Relaxed surfaces of Al2Cu (Fddd)

Miller indices refer to the conventional cell with roughly a = 4.8 Å, b = 8.5 Å, c = 17.0 Å. A slab's termination, or an adsorbate's site, needn't be the most stable one. Unless it was free, the lattice is the bulk crystal's, which may come from another functional.

A (001) slab (16 Al and 8 Cu atoms), relaxed in RPBE with the first 12 atoms held:
24
Lattice="5.0013 0 0 2.5006 4.4201 0 0 0 29.4232" pbc="T T F"
Al 4.313 2.58 5.756
Al 6.94 4.05 5.756
Al 1.875 1.105 7.246
Cu 4.376 1.105 7.911
Cu 5.626 3.315 7.871
Al 3.126 3.315 8.61
Al 3.126 0.362 9.981
Al 5.626 1.848 9.981
Al 3.126 3.315 11.343
Cu 1.875 1.105 12.042
Cu 5.626 3.315 12.082
Al 4.376 1.105 12.781
Al 1.875 2.569 14.138
Al 4.376 4.061 14.138
Al 4.376 1.105 15.525
Cu 1.875 1.105 16.201
Cu 3.126 3.315 16.196
Al 5.626 3.315 16.969
Al 0.613 0.375 18.292
Al 3.138 1.836 18.292
Al 5.626 3.315 19.748
Cu 4.376 1.105 20.406
Cu 3.126 3.315 20.412
Al 1.875 1.105 20.83

A (001) slab with H added as an adsorbate (48 Al, 24 Cu and 1 H atoms), relaxed in RPBE with the first 36 atoms held:
73
Lattice="7.5019 4.4201 0 -7.5019 4.4201 0 0 0 29.4232" pbc="T T F"
Al 1.875 1.105 6.083
Al -0.625 5.525 6.083
Al 4.376 5.525 6.083
Cu -0.625 1.105 6.507
Cu -1.875 3.315 6.501
Cu 3.126 3.315 6.501
Cu -3.126 5.525 6.507
Cu 1.875 5.525 6.507
Cu 0.625 7.735 6.501
Al -4.376 3.315 7.183
Al 0.625 3.315 7.183
Al 5.626 3.315 7.183
Al 0.61 0.37 8.618
Al -1.861 1.84 8.618
Al -1.89 4.79 8.618
Al 3.111 4.79 8.618
Al -4.361 6.26 8.618
Al 0.64 6.26 8.618
Al -4.376 3.315 9.981
Al 0.625 3.315 9.981
Al 5.626 3.315 9.981
Cu 1.875 1.105 10.68
Cu -1.875 3.315 10.72
Cu 3.126 3.315 10.72
Cu -0.625 5.525 10.68
Cu 4.376 5.525 10.68
Cu 0.625 7.735 10.72
Al -0.625 1.105 11.418
Al -3.126 5.525 11.418
Al 1.875 5.525 11.418
Al -3.126 2.572 12.781
Al 1.875 2.572 12.781
Al -5.626 4.058 12.781
Al -0.625 4.058 12.781
Al 4.376 4.058 12.781
Al -0.625 6.992 12.781
Al -0.621 1.096 14.157
Al -3.126 5.525 14.161
Al 1.872 5.535 14.157
Cu 0.625 3.315 14.829
Cu -4.383 3.312 14.851
Cu -5.627 5.521 14.903
Cu -0.625 5.529 14.903
Cu 4.376 5.525 14.88
Cu -1.869 7.738 14.851
Al -1.876 3.307 15.573
Al 3.126 3.323 15.573
Al 0.625 7.735 15.645
Al 0.618 1.827 16.949
Al 0.633 4.804 16.949
Al -4.404 4.784 16.971
Al 5.59 4.786 16.98
Al -1.848 6.267 16.971
Al 3.163 6.264 16.98
Al -1.881 3.297 18.305
Al 3.132 3.333 18.305
Al 0.625 7.735 18.404
Cu -0.638 1.115 19.049
Cu 0.625 3.315 19.014
Cu -3.126 5.525 18.996
Cu 1.888 5.515 19.049
Cu -4.382 3.338 19.124
Cu -1.869 7.712 19.124
Al 1.88 1.15 19.732
Al -0.63 5.48 19.732
Al 4.376 5.525 19.718
Al -0.626 2.608 21.197
Al 4.233 2.633 21.152
Al -2.982 3.997 21.152
Al 1.876 4.022 21.197
Al 1.798 6.962 21.208
Al -0.548 8.508 21.208
H -3.126 5.525 22.114

A (001) slab with H added as an adsorbate (48 Al, 24 Cu and 1 H atoms), relaxed in RPBE with the first 36 atoms held:
73
Lattice="7.5019 4.4201 0 -7.5019 4.4201 0 0 0 29.4232" pbc="T T F"
Al 1.875 1.105 6.083
Al -0.625 5.525 6.083
Al 4.376 5.525 6.083
Cu -0.625 1.105 6.507
Cu -1.875 3.315 6.501
Cu 3.126 3.315 6.501
Cu -3.126 5.525 6.507
Cu 1.875 5.525 6.507
Cu 0.625 7.735 6.501
Al -4.376 3.315 7.183
Al 0.625 3.315 7.183
Al 5.626 3.315 7.183
Al 0.61 0.37 8.618
Al -1.861 1.84 8.618
Al -1.89 4.79 8.618
Al 3.111 4.79 8.618
Al -4.361 6.26 8.618
Al 0.64 6.26 8.618
Al -4.376 3.315 9.981
Al 0.625 3.315 9.981
Al 5.626 3.315 9.981
Cu 1.875 1.105 10.68
Cu -1.875 3.315 10.72
Cu 3.126 3.315 10.72
Cu -0.625 5.525 10.68
Cu 4.376 5.525 10.68
Cu 0.625 7.735 10.72
Al -0.625 1.105 11.418
Al -3.126 5.525 11.418
Al 1.875 5.525 11.418
Al -3.126 2.572 12.781
Al 1.875 2.572 12.781
Al -5.626 4.058 12.781
Al -0.625 4.058 12.781
Al 4.376 4.058 12.781
Al -0.625 6.992 12.781
Al 1.878 5.528 14.148
Al -0.625 1.103 14.156
Al -3.121 5.518 14.163
Cu -4.374 3.309 14.834
Cu 0.629 3.318 14.848
Cu -1.866 7.731 14.828
Cu 1.87 1.108 14.896
Cu -0.606 5.516 14.91
Cu 4.362 5.52 14.894
Al -1.872 3.297 15.6
Al 3.124 3.321 15.607
Al 0.638 7.731 15.604
Al -4.396 4.769 16.937
Al 5.619 4.804 16.933
Al -1.853 6.245 16.939
Al 0.661 1.862 16.992
Al 0.626 4.77 17.03
Al 3.112 6.205 16.994
Al -1.876 3.278 18.343
Al 3.117 3.307 18.346
Al 0.636 7.716 18.345
Cu -0.625 1.064 18.981
Cu -4.358 3.31 19.002
Cu -3.123 5.509 18.982
Cu -1.877 7.717 19.001
Cu 0.602 3.297 19.203
Cu 1.857 5.528 19.21
Al -5.611 5.531 19.772
Al -0.658 5.523 19.759
Al 4.354 5.473 19.801
Al -0.971 2.457 21.111
Al 1.788 7.313 21.132
Al 2.095 3.916 21.215
Al -3.157 4.084 21.198
Al 6.822 4.059 21.199
Al -3.074 6.94 21.153
H 1.377 4.165 22.641

A (001) slab with N added as an adsorbate (48 Al, 24 Cu and 1 N atoms), relaxed in RPBE with the first 36 atoms held:
73
Lattice="7.5019 4.4201 0 -7.5019 4.4201 0 0 0 29.4232" pbc="T T F"
Al 1.875 1.105 6.083
Al -0.625 5.525 6.083
Al 4.376 5.525 6.083
Cu -0.625 1.105 6.507
Cu -1.875 3.315 6.501
Cu 3.126 3.315 6.501
Cu -3.126 5.525 6.507
Cu 1.875 5.525 6.507
Cu 0.625 7.735 6.501
Al -4.376 3.315 7.183
Al 0.625 3.315 7.183
Al 5.626 3.315 7.183
Al 0.61 0.37 8.618
Al -1.861 1.84 8.618
Al -1.89 4.79 8.618
Al 3.111 4.79 8.618
Al -4.361 6.26 8.618
Al 0.64 6.26 8.618
Al -4.376 3.315 9.981
Al 0.625 3.315 9.981
Al 5.626 3.315 9.981
Cu 1.875 1.105 10.68
Cu -1.875 3.315 10.72
Cu 3.126 3.315 10.72
Cu -0.625 5.525 10.68
Cu 4.376 5.525 10.68
Cu 0.625 7.735 10.72
Al -0.625 1.105 11.418
Al -3.126 5.525 11.418
Al 1.875 5.525 11.418
Al -3.126 2.572 12.781
Al 1.875 2.572 12.781
Al -5.626 4.058 12.781
Al -0.625 4.058 12.781
Al 4.376 4.058 12.781
Al -0.625 6.992 12.781
Al 1.88 5.524 14.149
Al -0.632 1.115 14.165
Al -3.123 5.529 14.169
Cu -4.359 3.322 14.832
Cu 0.616 3.31 14.849
Cu 5.62 3.314 14.84
Cu 1.884 1.109 14.912
Cu -0.628 5.528 14.879
Cu 4.382 5.525 14.894
Al 3.124 3.318 15.611
Al 0.628 7.733 15.561
Al -1.871 3.327 15.659
Al 0.653 4.854 16.912
Al 0.664 1.841 16.995
Al -4.333 4.819 16.988
Al 5.632 4.789 16.972
Al -1.862 6.261 16.979
Al 3.218 6.343 16.972
Al 0.654 7.783 18.292
Al 3.153 3.281 18.374
Al -1.873 3.362 18.38
Cu 1.93 5.563 18.913
Cu 5.665 3.339 19.044
Cu 0.676 3.382 18.993
Cu -0.639 1.149 19.064
Cu -4.442 3.43 19.136
Cu -3.104 5.553 19.168
Al 4.343 5.544 19.693
Al -0.545 5.576 19.68
Al 1.85 1.172 20.095
Al 2.102 4.104 21.094
N 0.283 1.056 21.19
Al -0.449 2.787 21.194
Al -2.929 3.932 21.172
Al 1.917 6.803 21.21
Al -0.428 8.156 21.226
Al 4.48 2.687 21.257

A (001) slab with N added as an adsorbate (48 Al, 24 Cu and 1 N atoms), relaxed in RPBE with the first 36 atoms held:
73
Lattice="7.5019 4.4201 0 -7.5019 4.4201 0 0 0 29.4232" pbc="T T F"
Al 1.875 1.105 6.083
Al -0.625 5.525 6.083
Al 4.376 5.525 6.083
Cu -0.625 1.105 6.507
Cu -1.875 3.315 6.501
Cu 3.126 3.315 6.501
Cu -3.126 5.525 6.507
Cu 1.875 5.525 6.507
Cu 0.625 7.735 6.501
Al -4.376 3.315 7.183
Al 0.625 3.315 7.183
Al 5.626 3.315 7.183
Al 0.61 0.37 8.618
Al -1.861 1.84 8.618
Al -1.89 4.79 8.618
Al 3.111 4.79 8.618
Al -4.361 6.26 8.618
Al 0.64 6.26 8.618
Al -4.376 3.315 9.981
Al 0.625 3.315 9.981
Al 5.626 3.315 9.981
Cu 1.875 1.105 10.68
Cu -1.875 3.315 10.72
Cu 3.126 3.315 10.72
Cu -0.625 5.525 10.68
Cu 4.376 5.525 10.68
Cu 0.625 7.735 10.72
Al -0.625 1.105 11.418
Al -3.126 5.525 11.418
Al 1.875 5.525 11.418
Al -3.126 2.572 12.781
Al 1.875 2.572 12.781
Al -5.626 4.058 12.781
Al -0.625 4.058 12.781
Al 4.376 4.058 12.781
Al -0.625 6.992 12.781
Al -3.135 5.538 14.144
Al -0.621 1.094 14.157
Al 1.875 5.527 14.171
Cu -4.375 3.322 14.836
Cu 0.636 3.317 14.847
Cu -1.874 7.729 14.849
Cu -5.635 5.519 14.893
Cu -0.631 5.524 14.889
Cu 4.375 5.521 14.911
Al -1.873 3.331 15.582
Al 3.13 3.308 15.618
Al 0.622 7.731 15.607
Al 0.635 1.844 16.967
Al -4.375 4.818 16.97
Al 0.617 4.818 16.978
Al 5.591 4.766 16.989
Al -1.851 6.29 17.006
Al 3.108 6.275 16.958
Al -1.906 3.306 18.311
Al 0.588 7.733 18.336
Al 3.105 3.277 18.398
Cu -0.651 1.106 19.011
Cu -4.427 3.308 19.039
Cu 0.57 3.331 19.054
Cu -3.102 5.492 19.061
Cu 1.983 5.458 19.072
Cu 5.51 3.393 19.177
Al 1.838 1.083 19.722
Al -0.601 5.573 19.674
Al 4.46 5.722 20.201
Al 1.698 6.888 21.142
Al -0.499 8.405 21.13
Al 4.152 2.468 21.216
Al -0.545 2.421 21.294
Al 1.782 3.966 21.251
Al -3.324 4.05 21.261
N -2.384 2.477 21.555

A (001) slab (48 Al and 24 Cu atoms), relaxed in RPBE with the first 36 atoms held:
72
Lattice="7.5019 4.4201 0 -7.5019 4.4201 0 0 0 29.4232" pbc="T T F"
Al 1.875 1.105 6.083
Al -0.625 5.525 6.083
Al 4.376 5.525 6.083
Cu -0.625 1.105 6.507
Cu -1.875 3.315 6.501
Cu 3.126 3.315 6.501
Cu -3.126 5.525 6.507
Cu 1.875 5.525 6.507
Cu 0.625 7.735 6.501
Al -4.376 3.315 7.183
Al 0.625 3.315 7.183
Al 5.626 3.315 7.183
Al 0.61 0.37 8.618
Al -1.861 1.84 8.618
Al -1.89 4.79 8.618
Al 3.111 4.79 8.618
Al -4.361 6.26 8.618
Al 0.64 6.26 8.618
Al -4.376 3.315 9.981
Al 0.625 3.315 9.981
Al 5.626 3.315 9.981
Cu 1.875 1.105 10.68
Cu -1.875 3.315 10.72
Cu 3.126 3.315 10.72
Cu -0.625 5.525 10.68
Cu 4.376 5.525 10.68
Cu 0.625 7.735 10.72
Al -0.625 1.105 11.418
Al -3.126 5.525 11.418
Al 1.875 5.525 11.418
Al -3.126 2.572 12.781
Al 1.875 2.572 12.781
Al -5.626 4.058 12.781
Al -0.625 4.058 12.781
Al 4.376 4.058 12.781
Al -0.625 6.992 12.781
Al -0.625 1.106 14.156
Al -3.126 5.526 14.156
Al 1.875 5.526 14.157
Cu -4.377 3.315 14.838
Cu 0.625 3.316 14.838
Cu 5.627 3.316 14.838
Cu 1.875 1.105 14.894
Cu -0.625 5.526 14.895
Cu 4.375 5.525 14.895
Al -1.876 3.316 15.605
Al 3.125 3.315 15.606
Al 0.625 7.737 15.608
Al 0.639 1.838 16.962
Al -4.391 4.795 16.962
Al 0.609 4.796 16.963
Al 5.611 4.795 16.964
Al -1.862 6.259 16.962
Al 3.141 6.259 16.964
Al -1.877 3.32 18.365
Al 3.124 3.32 18.367
Al 0.624 7.739 18.369
Cu -0.626 1.111 19.036
Cu -3.128 5.53 19.035
Cu 1.873 5.53 19.036
Cu -4.377 3.319 19.057
Cu 0.624 3.32 19.054
Cu 5.625 3.319 19.058
Al 1.875 1.111 19.77
Al -0.628 5.528 19.777
Al 4.375 5.53 19.775
Al -0.677 2.604 21.182
Al 4.316 2.602 21.178
Al -3.071 4.042 21.182
Al 1.921 4.043 21.182
Al 1.821 7.02 21.179
Al -0.573 8.461 21.18
